Relaxed structures from a DFT study of interstitial As in B4C (Cm)

They can include metastable forms and reference structures, such as a clean host or a free molecule. Learned potentials proposed many of the starting structures, and made any amorphous part.

A periodic cell (AsB96C24, charge +2, net moment 1 μB), relaxed in DD-RSH-CAM:
121
Lattice="-4.8622 0 8.8409 -8.7521 -5.594 -0.0004 8.7521 -5.594 0.0004" pbc="T T T"
B -4.336 -8.369 0.022
B 0.944 -1.452 0.405
B 0.897 -9.726 0.454
B 0.853 -7.003 0.514
B -3.48 -6.93 0.545
B 5.252 -6.936 0.513
B -3.497 -4.205 0.529
B 5.263 -4.227 0.514
B 0.885 -4.143 0.484
B -0.547 -10.257 1.31
B -1.983 -9.283 1.338
B -6.324 -6.482 1.263
B 2.367 -6.479 1.341
B -6.336 -4.67 1.274
B 2.372 -4.682 1.332
B -2.001 -3.684 1.339
B -1.991 -1.89 1.32
B -0.531 -0.94 1.29
B -4.932 -7.474 1.405
B -1.985 -7.475 1.354
B 3.799 -7.461 1.411
B -0.582 -6.474 1.426
B -0.579 -4.653 1.407
B -4.939 -3.674 1.407
B 3.801 -3.694 1.411
B 1.011 -1.442 2.143
B 0.993 -9.732 2.176
B -3.431 -6.956 2.278
B 0.927 -7.001 2.26
B 5.313 -6.956 2.257
B -3.442 -4.202 2.269
B 5.316 -4.21 2.259
B 0.933 -4.145 2.251
B -8.596 -5.601 2.563
B -6.87 -5.585 2.685
B -2.559 -8.381 2.79
B 1.796 -5.572 2.78
B -2.577 -2.785 2.781
B -4.364 -8.381 2.886
B 0.009 -5.572 2.892
B -4.378 -2.778 2.886
C 1.037 -8.402 3.067
C -3.315 -5.579 3.092
C 5.38 -5.587 3.07
C 1.046 -2.745 3.071
B 4.025 -5.589 3.525
B -0.318 -2.825 3.51
B -0.305 -8.358 3.554
B -4.662 -5.56 3.562
C -1.637 -8.348 4.109
C -6.015 -5.576 4.051
C 2.713 -5.567 4.088
C -1.648 -2.837 4.087
As -9.338 -5.631 4.281
B -6.83 -8.353 4.388
C -5.099 -8.373 4.369
B 1.902 -8.38 4.401
B -2.449 -5.587 4.406
C -0.715 -5.582 4.388
B 6.14 -5.569 4.435
C -5.123 -2.78 4.363
B -1.57 -6.992 4.946
B -5.92 -6.928 4.921
B 2.756 -6.938 4.923
B -5.963 -4.215 4.925
B -1.578 -4.187 4.921
B 2.787 -4.203 4.919
B -1.73 -9.65 4.983
B -1.688 -1.553 5.029
B -4.465 -9.271 5.742
B -4.412 -7.484 5.733
B -0.061 -4.7 5.749
B -4.46 -3.685 5.729
B -4.526 -1.899 5.717
B -0.063 -6.481 5.767
B -3.027 -4.662 5.843
B 1.347 -3.686 5.85
B -3.181 -0.905 5.829
B -3.086 -10.262 5.866
B -7.273 -7.493 5.936
B 1.353 -7.461 5.852
B -3.006 -6.482 5.855
B -8.676 -4.68 5.906
B -7.362 -3.633 5.888
B -9.112 -7.361 6.375
C -8.136 -6.146 6.458
B -1.499 -9.751 6.701
B -1.488 -7.006 6.691
B 2.864 -6.96 6.675
B -5.751 -6.949 6.712
B -5.854 -4.223 6.687
B -1.502 -4.192 6.676
B 2.883 -4.201 6.681
B -1.89 -1.423 6.766
B -4.941 -8.386 7.194
B -0.615 -5.588 7.221
B -4.976 -2.796 7.188
B -2.424 -5.59 7.349
B -11.255 -5.524 7.323
B -6.766 -2.781 7.343
B -6.706 -8.394 7.372
B -9.476 -5.639 7.364
C -1.13 -2.757 7.419
C -1.342 -8.381 7.51
C -5.765 -5.595 7.518
C 3.024 -5.58 7.461
B -7.241 -5.694 7.68
B -2.602 -2.847 7.699
B -2.672 -8.339 8.019
B 1.689 -5.595 7.972
C -3.904 -2.818 8.397
C -4.02 -8.355 8.479
C 0.349 -5.576 8.489
C -8.463 -5.566 8.593
C -7.468 -8.368 8.835
B -0.471 -8.372 8.828
C -11.882 -5.559 8.775
B -4.908 -5.57 8.824
C -3.155 -5.58 8.818
B 3.912 -5.588 8.751
C -7.503 -2.787 8.815

A periodic cell (AsB96C24, net moment 1 μB), relaxed in DD-RSH-CAM:
121
Lattice="-4.8622 0 8.8409 -8.7521 -5.594 -0.0004 8.7521 -5.594 0.0004" pbc="T T T"
B -4.331 -8.36 0.01
B 0.897 -9.723 0.45
B 0.926 -1.445 0.415
B 0.856 -7.001 0.507
B -3.491 -6.904 0.54
B 5.248 -6.933 0.514
B 5.266 -4.213 0.502
B 0.873 -4.144 0.488
B -3.518 -4.201 0.559
B -0.547 -10.247 1.302
B -1.982 -9.27 1.327
B -1.988 -7.466 1.339
B -6.337 -6.476 1.265
B 2.363 -6.473 1.339
B -6.344 -4.665 1.28
B 2.368 -4.678 1.329
B -2.01 -3.678 1.348
B -1.998 -1.883 1.325
B -0.54 -0.924 1.294
B -4.936 -7.469 1.4
B 3.794 -7.453 1.413
B -0.581 -6.476 1.424
B -0.585 -4.657 1.412
B -4.949 -3.659 1.421
B 3.804 -3.686 1.402
B 0.983 -9.73 2.173
B 5.32 -4.198 2.242
B 0.997 -1.43 2.151
B 0.925 -7.003 2.26
B -3.432 -6.949 2.268
B 5.308 -6.944 2.259
B -3.453 -4.184 2.283
B 0.928 -4.144 2.254
B -8.621 -5.583 2.571
B -6.885 -5.582 2.689
B -2.558 -8.368 2.772
B 1.796 -5.572 2.779
B -2.58 -2.775 2.791
B -4.355 -8.382 2.874
B 0.009 -5.574 2.889
B -4.38 -2.764 2.896
C 1.029 -8.402 3.072
C -3.312 -5.574 3.096
C 5.37 -5.564 3.052
C 1.04 -2.745 3.074
B 4.032 -5.59 3.538
B -0.312 -8.4 3.578
B -4.659 -5.56 3.56
B -0.314 -2.78 3.561
C -6.01 -5.578 4.044
C -1.653 -8.334 4.094
C 2.715 -5.581 4.088
C -1.656 -2.835 4.087
As -9.35 -5.604 4.29
B -6.814 -8.353 4.388
C -5.077 -8.382 4.358
B 1.901 -8.393 4.407
B -2.444 -5.582 4.41
C -0.709 -5.583 4.385
B 6.122 -5.541 4.429
C -5.123 -2.78 4.372
B -1.778 -9.651 4.949
B -1.565 -6.99 4.939
B 2.752 -6.951 4.928
B -5.89 -6.942 4.913
B -5.954 -4.221 4.931
B -1.57 -4.181 4.924
B 2.802 -4.209 4.918
B -1.621 -1.56 5.062
B -4.445 -9.277 5.74
B -4.387 -7.495 5.729
B -0.053 -4.694 5.745
B -4.455 -3.694 5.743
B -4.519 -1.9 5.719
B -0.059 -6.483 5.76
B -3.017 -4.667 5.85
B 1.372 -3.68 5.844
B -3.17 -0.902 5.785
B -3.082 -10.27 5.856
B -7.235 -7.485 5.901
B 1.349 -7.479 5.853
B -2.992 -6.487 5.853
B -8.59 -4.795 5.917
B -7.357 -3.661 5.889
B -9.17 -7.373 6.4
C -8.099 -6.263 6.481
B -5.726 -6.955 6.69
B -1.48 -7.007 6.688
B 2.862 -6.972 6.677
B -10.216 -4.188 6.671
B -5.857 -4.239 6.7
B -1.498 -4.183 6.678
B 2.897 -4.205 6.671
B -1.946 -1.441 6.83
B -4.929 -8.388 7.184
B -0.611 -5.583 7.211
B -4.977 -2.801 7.195
B -6.692 -8.397 7.342
B -2.421 -5.584 7.339
B -11.238 -5.517 7.326
B -6.77 -2.793 7.345
B -9.445 -5.645 7.364
C -1.133 -2.771 7.431
C -1.324 -8.391 7.494
C -5.804 -5.616 7.523
C 3.024 -5.585 7.456
B -7.315 -5.769 7.696
B -2.636 -2.701 7.72
B -2.659 -8.368 7.982
B 1.689 -5.588 7.963
C -3.929 -2.825 8.425
C -4.001 -8.353 8.471
C 0.351 -5.572 8.485
C -8.49 -5.522 8.624
B 3.911 -5.582 8.75
C -7.462 -8.354 8.818
B -0.477 -8.37 8.831
B -4.928 -5.573 8.82
C -3.16 -5.576 8.812
C -11.891 -5.548 8.772
C -7.51 -2.787 8.823

A periodic cell (AsB96C24, charge -2, net moment 1 μB), relaxed in DD-RSH-CAM:
121
Lattice="-4.8622 0 8.8409 -8.7521 -5.594 -0.0004 8.7521 -5.594 0.0004" pbc="T T T"
B -8.678 -5.642 0.027
B -4.319 -2.807 0.008
B -3.413 -6.978 0.439
B 0.923 -9.764 0.498
B 0.922 -7.034 0.499
B 5.31 -6.954 0.52
B 5.29 -4.299 0.476
B -3.458 -4.243 0.534
B 0.906 -4.169 0.507
B 0.959 -1.447 0.525
B -1.95 -9.337 1.299
B -4.857 -7.474 1.314
B -1.922 -7.525 1.267
B -6.294 -6.479 1.329
B 2.426 -6.513 1.334
B -6.315 -4.68 1.326
B 2.411 -4.712 1.319
B -1.941 -1.912 1.349
B -0.516 -10.303 1.41
B 3.864 -7.492 1.429
B -0.524 -6.516 1.392
B -0.54 -4.694 1.409
B -4.893 -3.706 1.436
B -1.965 -3.717 1.355
B 3.852 -3.717 1.376
B -0.504 -0.929 1.434
B 0.988 -9.761 2.25
B -7.744 -7.017 2.242
B -3.303 -6.951 2.153
B 0.974 -7.025 2.248
B 0.98 -4.155 2.249
B 5.36 -4.243 2.247
B -3.415 -4.259 2.3
B -3.389 -1.383 2.287
B -2.503 -8.402 2.717
B -4.28 -8.312 2.751
B -6.873 -5.561 2.78
B 1.844 -5.612 2.763
B -2.471 -2.817 2.799
B -8.66 -5.612 2.876
B 0.04 -5.6 2.879
B -4.298 -2.806 2.908
C 1.154 -2.761 3
C 1.1 -8.386 3.093
C -3.368 -5.657 3.064
C 5.459 -5.613 3.12
B -0.25 -8.402 3.555
B -4.729 -6.093 3.63
B 4.149 -5.288 3.716
C -4.994 -7.638 4.007
B 0.006 -2.975 3.986
C -1.599 -8.427 4.055
C 2.737 -5.603 4.063
C -5.999 -5.426 4.093
C -1.511 -2.858 4.068
B -6.526 -8.323 4.152
B 1.969 -8.349 4.425
C -9.376 -5.616 4.367
B -2.475 -5.638 4.375
C -0.727 -5.643 4.375
C -5.038 -2.77 4.39
B -2.327 -0.065 4.38
B -1.469 -9.798 4.919
B -1.562 -7.063 4.923
B 2.862 -6.943 4.929
B -6.052 -6.755 4.883
B -5.9 -4.152 4.916
B -1.63 -4.189 4.918
B -1.48 -1.509 4.916
B 2.476 -4.345 5.006
B 0.969 -3.376 5.283
As -4.299 -9.41 5.439
B -4.403 -7.393 5.621
B -8.743 -6.459 5.725
B -8.73 -4.684 5.747
B -4.407 -3.693 5.749
B -4.384 -1.903 5.749
B -7.344 -7.383 5.775
B -0.084 -6.57 5.78
B -3.003 -6.507 5.846
B -0.15 -4.808 5.764
B -3.02 -4.717 5.828
B -2.904 -0.981 5.843
B -2.764 -10.449 5.912
B 1.407 -7.469 5.874
B -7.325 -3.676 5.854
B 1.433 -4.426 6.362
B -5.848 -6.99 6.649
B -1.517 -7.068 6.687
B -10.135 -4.202 6.701
B -5.824 -4.213 6.674
B -1.507 -4.227 6.675
B -1.393 -1.467 6.67
B -5.802 -1.366 6.706
B 3.009 -4.348 6.815
B -5.006 -8.381 7.214
B -9.268 -5.618 7.195
B -4.944 -2.799 7.205
B -6.814 -8.458 7.256
B -0.669 -5.672 7.262
B -2.418 -5.631 7.322
B -6.74 -2.797 7.338
B -11.04 -5.661 7.358
C -1.32 -8.435 7.529
C -5.672 -5.613 7.483
C -1.295 -2.844 7.473
C 3.145 -5.669 7.599
B 1.648 -5.459 7.628
B -2.67 -8.401 7.986
B -7.007 -5.579 7.963
B -2.636 -2.821 7.971
C -4.023 -8.391 8.459
C 0.382 -5.656 8.46
C -8.336 -5.589 8.476
C -3.975 -2.804 8.484
C -7.461 -8.424 8.758
C -11.807 -5.598 8.818
B -4.822 -5.604 8.817
C -3.108 -5.612 8.804
C -7.46 -2.801 8.825
B -0.42 -2.836 8.783

A periodic cell (AsB96C24, charge +3), relaxed in HSE06:
121
Lattice="-4.8622 0 8.8409 -8.7521 -5.594 -0.0004 8.7521 -5.594 0.0004" pbc="T T T"
B -4.344 -8.375 0.014
B 0.949 -1.454 0.408
B 0.895 -9.727 0.463
B -3.473 -6.953 0.535
B 0.871 -7.01 0.524
B 5.254 -6.941 0.516
B -3.505 -4.222 0.518
B 5.262 -4.23 0.513
B 0.885 -4.14 0.505
B -0.546 -10.264 1.323
B -1.98 -9.285 1.33
B -1.977 -7.481 1.349
B -6.318 -6.485 1.265
B -6.336 -4.674 1.278
B 2.379 -4.677 1.344
B -1.999 -3.697 1.332
B -1.985 -1.899 1.317
B -0.524 -0.947 1.293
B -4.924 -7.472 1.401
B 3.806 -7.469 1.417
B -0.568 -6.48 1.428
B 2.379 -6.48 1.351
B -0.569 -4.663 1.418
B -4.937 -3.687 1.409
B 3.807 -3.693 1.417
B 1.02 -1.452 2.144
B 0.996 -9.735 2.185
B -3.421 -6.96 2.27
B 0.937 -7.003 2.268
B 5.321 -6.964 2.258
B -3.437 -4.215 2.262
B 5.326 -4.208 2.261
B 0.934 -4.147 2.269
B -8.575 -5.618 2.57
B -6.857 -5.589 2.692
B -2.551 -8.382 2.787
B 1.804 -5.57 2.788
B -2.572 -2.798 2.77
B -4.349 -8.377 2.885
B 0.016 -5.578 2.899
B -4.372 -2.785 2.889
C 1.048 -8.405 3.068
C -3.296 -5.587 3.087
C 5.409 -5.592 3.082
C 1.046 -2.741 3.087
B -0.293 -8.352 3.549
B -4.644 -5.556 3.549
B 4.042 -5.587 3.524
B -0.319 -2.83 3.529
C -5.991 -5.562 4.046
C -1.624 -8.36 4.106
C 2.729 -5.558 4.09
C -1.661 -2.836 4.103
As -9.353 -5.687 4.286
C -5.072 -8.355 4.372
B 1.905 -8.378 4.402
B -6.809 -8.333 4.401
B -2.445 -5.594 4.409
C -0.708 -5.584 4.394
C -5.122 -2.772 4.372
B 6.131 -5.607 4.467
B -1.566 -6.999 4.949
B -5.857 -6.918 4.91
B 2.736 -6.929 4.926
B -5.953 -4.211 4.924
B -1.57 -4.201 4.927
B 2.803 -4.188 4.925
B -1.664 -9.658 5.002
B -1.904 -1.599 5.056
B -4.448 -9.239 5.745
B -4.458 -3.665 5.737
B -4.574 -1.875 5.735
B -4.388 -7.47 5.752
B 1.339 -7.466 5.848
B -0.06 -6.476 5.765
B -0.044 -4.685 5.752
B 1.372 -3.644 5.844
B -3.07 -10.231 5.872
B -7.212 -7.392 5.883
B -2.994 -6.48 5.864
C -8.383 -6.297 5.949
B -3.024 -4.66 5.851
B -8.693 -4.636 5.913
B -7.35 -3.644 5.881
B -3.28 -0.842 5.873
B -9.347 -7.38 6.325
B -5.867 -9.772 6.672
B -1.495 -9.767 6.717
B -1.478 -7.01 6.691
B -5.767 -6.925 6.698
B 2.831 -6.947 6.684
B -5.856 -4.195 6.688
B -1.503 -4.207 6.68
B -2.04 -1.475 6.797
B -4.955 -8.359 7.2
B -0.605 -5.591 7.222
B -4.993 -2.779 7.197
B -6.734 -8.357 7.34
B -9.373 -5.654 7.253
B -11.249 -5.518 7.33
B -6.78 -2.772 7.34
B -2.412 -5.599 7.356
C -1.167 -2.772 7.42
C -1.34 -8.39 7.512
C -5.719 -5.563 7.517
C 3.019 -5.559 7.464
B -2.65 -2.924 7.691
B -2.675 -8.335 8.018
B -7.055 -5.572 8.032
B 1.686 -5.58 7.976
C -3.928 -2.828 8.414
C -4.023 -8.355 8.484
C -8.422 -5.603 8.512
C 0.347 -5.582 8.495
C -7.475 -8.372 8.82
B -0.471 -8.379 8.831
C -11.873 -5.56 8.784
B -4.853 -5.572 8.84
C -3.132 -5.581 8.833
B 3.912 -5.589 8.755
C -7.508 -2.787 8.813

A periodic cell (AsB96C24, charge +2, atomic moments summing to 0.7 μB), relaxed in HSE06:
121
Lattice="-4.8622 0 8.8409 -8.7521 -5.594 -0.0004 8.7521 -5.594 0.0004" pbc="T T T"
B -4.336 -8.369 0.022
B 0.944 -1.45 0.406
B 0.898 -9.727 0.455
B 0.854 -7.002 0.515
B -3.479 -6.931 0.545
B 5.252 -6.938 0.513
B -3.497 -4.205 0.529
B 5.263 -4.226 0.514
B 0.886 -4.144 0.485
B -0.546 -10.257 1.311
B -1.983 -9.282 1.338
B -6.325 -6.482 1.263
B 2.368 -6.479 1.341
B -6.336 -4.67 1.275
B 2.373 -4.682 1.333
B -2.001 -3.684 1.339
B -1.991 -1.89 1.321
B -0.531 -0.939 1.29
B -4.931 -7.475 1.405
B -1.984 -7.475 1.354
B 3.8 -7.462 1.412
B -0.581 -6.473 1.426
B -0.579 -4.654 1.408
B -4.939 -3.674 1.407
B 3.802 -3.693 1.411
B 1.01 -1.44 2.143
B 0.992 -9.733 2.175
B -3.432 -6.957 2.277
B 0.926 -6.999 2.26
B 5.313 -6.958 2.256
B -3.442 -4.201 2.268
B 5.316 -4.208 2.258
B 0.933 -4.146 2.251
B -8.597 -5.6 2.564
B -6.87 -5.585 2.685
B -2.56 -8.381 2.788
B 1.796 -5.572 2.779
B -2.577 -2.785 2.78
B -4.363 -8.381 2.884
B 0.01 -5.572 2.89
B -4.377 -2.778 2.884
C 1.037 -8.402 3.067
C -3.315 -5.579 3.092
C 5.38 -5.587 3.07
C 1.046 -2.745 3.071
B 4.025 -5.589 3.525
B -0.319 -2.827 3.509
B -0.305 -8.356 3.553
B -4.662 -5.561 3.562
C -1.637 -8.348 4.109
C -6.016 -5.576 4.052
C 2.713 -5.567 4.089
C -1.648 -2.837 4.088
As -9.339 -5.63 4.28
B -6.83 -8.352 4.391
C -5.098 -8.372 4.371
B 1.902 -8.38 4.402
B -2.449 -5.587 4.408
C -0.714 -5.582 4.389
B 6.14 -5.569 4.436
C -5.123 -2.78 4.364
B -1.569 -6.991 4.947
B -5.919 -6.929 4.923
B 2.757 -6.939 4.924
B -5.963 -4.214 4.925
B -1.577 -4.187 4.922
B 2.787 -4.202 4.92
B -1.73 -9.652 4.983
B -1.688 -1.552 5.029
B -4.464 -9.27 5.742
B -4.411 -7.484 5.733
B -0.061 -4.699 5.75
B -4.459 -3.685 5.729
B -4.526 -1.899 5.718
B -0.062 -6.481 5.768
B -3.027 -4.662 5.844
B -3.179 -0.904 5.829
B -3.086 -10.263 5.866
B -7.273 -7.492 5.938
B 1.354 -7.462 5.852
B -3.006 -6.481 5.855
B -8.677 -4.681 5.905
B 1.347 -3.684 5.851
B -7.362 -3.633 5.887
B -9.113 -7.363 6.375
C -8.138 -6.148 6.458
B -1.498 -9.753 6.699
B -5.751 -6.951 6.712
B -1.488 -7.004 6.691
B 2.863 -6.961 6.674
B -5.855 -4.222 6.687
B -1.504 -4.193 6.676
B 2.882 -4.2 6.681
B -1.891 -1.423 6.765
B -4.941 -8.386 7.193
B -0.616 -5.588 7.22
B -4.976 -2.796 7.187
B -2.423 -5.59 7.347
B -11.254 -5.524 7.321
B -6.766 -2.781 7.341
B -6.705 -8.394 7.37
B -9.477 -5.64 7.361
C -1.132 -2.757 7.419
C -1.343 -8.381 7.509
C -5.765 -5.595 7.517
C 3.023 -5.58 7.461
B -7.241 -5.694 7.68
B -2.603 -2.847 7.701
B -2.672 -8.339 8.018
B 1.688 -5.595 7.971
C -3.904 -2.818 8.398
C -4.019 -8.355 8.48
C 0.348 -5.576 8.489
C -8.464 -5.567 8.592
C -7.468 -8.368 8.836
B -0.471 -8.372 8.829
C -11.882 -5.559 8.776
B -4.907 -5.57 8.825
C -3.154 -5.58 8.819
B 3.912 -5.588 8.753
C -7.503 -2.787 8.816

A periodic cell (AsB96C24, charge +1), relaxed in HSE06:
121
Lattice="-4.8622 0 8.8409 -8.7521 -5.594 -0.0004 8.7521 -5.594 0.0004" pbc="T T T"
B -4.337 -8.356 0.024
B 0.903 -9.726 0.446
B 0.944 -1.447 0.402
B 0.855 -7 0.511
B -3.489 -6.906 0.549
B 5.25 -6.933 0.515
B 5.264 -4.214 0.509
B 0.884 -4.141 0.48
B -3.515 -4.194 0.563
B -0.542 -10.253 1.295
B -1.98 -9.274 1.33
B -1.986 -7.467 1.347
B -6.328 -6.477 1.265
B 2.364 -6.474 1.342
B -6.338 -4.664 1.28
B 2.371 -4.678 1.332
B -2.007 -3.675 1.346
B -1.994 -1.882 1.322
B -0.532 -0.93 1.283
B -4.933 -7.47 1.409
B 3.797 -7.453 1.417
B -0.581 -6.471 1.424
B -0.582 -4.651 1.406
B -4.946 -3.657 1.425
B 3.803 -3.686 1.409
B 1.002 -1.433 2.141
B 0.984 -9.732 2.169
B 0.929 -4.143 2.247
B -3.431 -6.951 2.276
B 0.924 -6.999 2.259
B 5.31 -6.946 2.259
B -3.449 -4.182 2.285
B 5.318 -4.2 2.251
B -8.617 -5.589 2.561
B -6.884 -5.582 2.684
B -2.555 -8.373 2.779
B 1.792 -5.571 2.778
B -2.575 -2.773 2.788
B -4.355 -8.381 2.88
B 0.007 -5.57 2.887
B -4.377 -2.764 2.895
C 1.03 -8.402 3.067
C -3.316 -5.572 3.099
C 5.364 -5.571 3.063
C 1.047 -2.745 3.066
B 4.016 -5.584 3.523
B -0.312 -2.803 3.527
B -0.309 -8.37 3.567
B -4.666 -5.559 3.558
C -6.018 -5.58 4.045
C -1.645 -8.341 4.106
C 2.706 -5.576 4.09
C -1.643 -2.833 4.092
As -9.357 -5.62 4.277
B -6.818 -8.355 4.383
C -5.085 -8.383 4.365
B 1.9 -8.389 4.404
B -2.449 -5.582 4.412
C -0.714 -5.579 4.388
B 6.13 -5.551 4.43
C -5.125 -2.78 4.37
B -1.571 -6.988 4.945
B -5.913 -6.939 4.912
B 2.752 -6.948 4.926
B -5.961 -4.22 4.928
B -1.575 -4.182 4.925
B 2.795 -4.207 4.917
B -1.762 -9.652 4.968
B -1.665 -1.531 5.016
B -4.457 -9.277 5.744
B -4.409 -7.487 5.73
B -0.058 -4.699 5.746
B -4.464 -3.693 5.738
B -4.527 -1.906 5.721
B -0.063 -6.483 5.765
B 1.357 -3.687 5.845
B -3.167 -0.924 5.818
B -3.086 -10.271 5.859
B -7.263 -7.508 5.904
B 1.348 -7.476 5.853
B -3.003 -6.482 5.858
B -8.613 -4.77 5.903
B -3.023 -4.662 5.851
B -7.362 -3.654 5.884
B -9.079 -7.364 6.442
C -8.096 -6.215 6.506
B -1.48 -9.771 6.677
B -5.752 -6.957 6.702
B -1.487 -7.008 6.691
B 2.857 -6.972 6.675
B -5.863 -4.237 6.696
B -1.498 -4.191 6.678
B 2.887 -4.205 6.676
B -1.884 -1.433 6.754
B -4.939 -8.39 7.187
B -0.613 -5.588 7.217
B -4.985 -2.804 7.191
B -2.42 -5.59 7.346
B -11.222 -5.524 7.319
B -6.774 -2.793 7.343
B -6.698 -8.401 7.355
B -9.448 -5.63 7.372
C -1.138 -2.763 7.43
C -1.334 -8.389 7.501
C -5.791 -5.612 7.526
C 3.025 -5.587 7.455
B -7.289 -5.744 7.719
B -2.623 -2.809 7.662
B -2.666 -8.354 7.998
B 1.691 -5.593 7.97
C -3.909 -2.818 8.396
C -4.011 -8.352 8.472
C 0.351 -5.571 8.488
C -8.483 -5.521 8.631
B 3.92 -5.586 8.743
C -7.467 -8.358 8.828
B -0.478 -8.368 8.835
C -11.872 -5.557 8.77
B -4.916 -5.571 8.821
C -3.156 -5.577 8.817
C -7.512 -2.785 8.824

A periodic cell (AsB96C24, atomic moments summing to 0.6 μB), relaxed in HSE06:
121
Lattice="-4.8622 0 8.8409 -8.7521 -5.594 -0.0004 8.7521 -5.594 0.0004" pbc="T T T"
B -4.33 -8.36 0.011
B 0.925 -1.443 0.416
B 0.897 -9.724 0.45
B 0.857 -6.999 0.508
B -3.49 -6.905 0.54
B 5.249 -6.935 0.514
B 5.267 -4.212 0.503
B 0.874 -4.145 0.489
B -3.517 -4.199 0.56
B -0.546 -10.248 1.302
B -1.982 -9.269 1.327
B -1.988 -7.466 1.34
B -6.337 -6.476 1.266
B 2.363 -6.473 1.339
B -6.344 -4.665 1.28
B 2.369 -4.678 1.329
B -2.01 -3.678 1.348
B -1.998 -1.883 1.326
B -0.54 -0.923 1.295
B -4.935 -7.47 1.4
B 3.795 -7.454 1.413
B -0.58 -6.475 1.424
B -0.584 -4.657 1.413
B -4.949 -3.658 1.421
B 3.804 -3.685 1.402
B 0.983 -9.731 2.172
B 5.319 -4.196 2.241
B 0.996 -1.428 2.151
B 0.925 -7.002 2.26
B -3.433 -6.95 2.267
B 5.307 -6.946 2.258
B -3.453 -4.182 2.282
B 0.928 -4.145 2.253
B -8.622 -5.583 2.571
B -6.885 -5.582 2.688
B -2.558 -8.368 2.771
B 1.796 -5.572 2.778
B -2.58 -2.774 2.789
B -4.355 -8.382 2.872
B 0.009 -5.574 2.887
B -4.38 -2.764 2.894
C 1.029 -8.401 3.072
C -3.312 -5.574 3.095
C 5.37 -5.564 3.051
C 1.04 -2.745 3.074
B 4.032 -5.589 3.538
B -0.312 -8.397 3.578
B -4.659 -5.56 3.559
B -0.314 -2.782 3.56
C -6.01 -5.579 4.045
C -1.653 -8.334 4.094
C 2.715 -5.581 4.089
C -1.656 -2.835 4.088
As -9.352 -5.604 4.289
B -6.814 -8.352 4.39
C -5.077 -8.382 4.359
B 1.901 -8.393 4.408
B -2.444 -5.582 4.412
C -0.708 -5.583 4.386
B 6.121 -5.542 4.43
C -5.123 -2.781 4.373
B -1.778 -9.652 4.95
B -1.564 -6.989 4.939
B 2.753 -6.952 4.928
B -5.89 -6.943 4.914
B -5.953 -4.22 4.931
B -1.57 -4.182 4.925
B 2.803 -4.207 4.918
B -1.622 -1.558 5.062
B -4.445 -9.277 5.74
B -4.386 -7.495 5.729
B -0.053 -4.694 5.745
B -4.455 -3.693 5.744
B -4.519 -1.9 5.72
B -0.058 -6.483 5.761
B 1.373 -3.679 5.845
B -3.169 -0.901 5.785
B -3.082 -10.27 5.856
B -7.234 -7.486 5.903
B 1.349 -7.48 5.853
B -2.991 -6.486 5.853
B -8.592 -4.795 5.916
B -3.016 -4.668 5.851
B -7.356 -3.661 5.888
B -9.173 -7.374 6.399
C -8.102 -6.264 6.479
B -5.726 -6.957 6.69
B -1.481 -7.006 6.687
B 2.861 -6.973 6.676
B -10.216 -4.19 6.67
B -5.857 -4.237 6.7
B -1.499 -4.184 6.678
B 2.897 -4.205 6.67
B -1.947 -1.44 6.83
B -4.929 -8.389 7.183
B -0.612 -5.583 7.21
B -4.977 -2.801 7.194
B -6.691 -8.398 7.34
B -2.42 -5.584 7.336
B -11.238 -5.518 7.323
B -6.769 -2.793 7.343
B -9.446 -5.645 7.361
C -1.135 -2.771 7.431
C -1.324 -8.391 7.493
C -5.803 -5.616 7.523
C 3.023 -5.585 7.456
B -7.316 -5.767 7.696
B -2.635 -2.7 7.722
B -2.659 -8.368 7.981
B 1.688 -5.588 7.962
C -3.929 -2.824 8.426
C -4.001 -8.353 8.472
C 0.35 -5.572 8.485
C -8.491 -5.523 8.624
C -7.461 -8.355 8.818
B -0.477 -8.369 8.832
B -4.927 -5.573 8.822
C -3.159 -5.576 8.813
B 3.911 -5.582 8.751
C -11.891 -5.548 8.773
C -7.51 -2.787 8.824
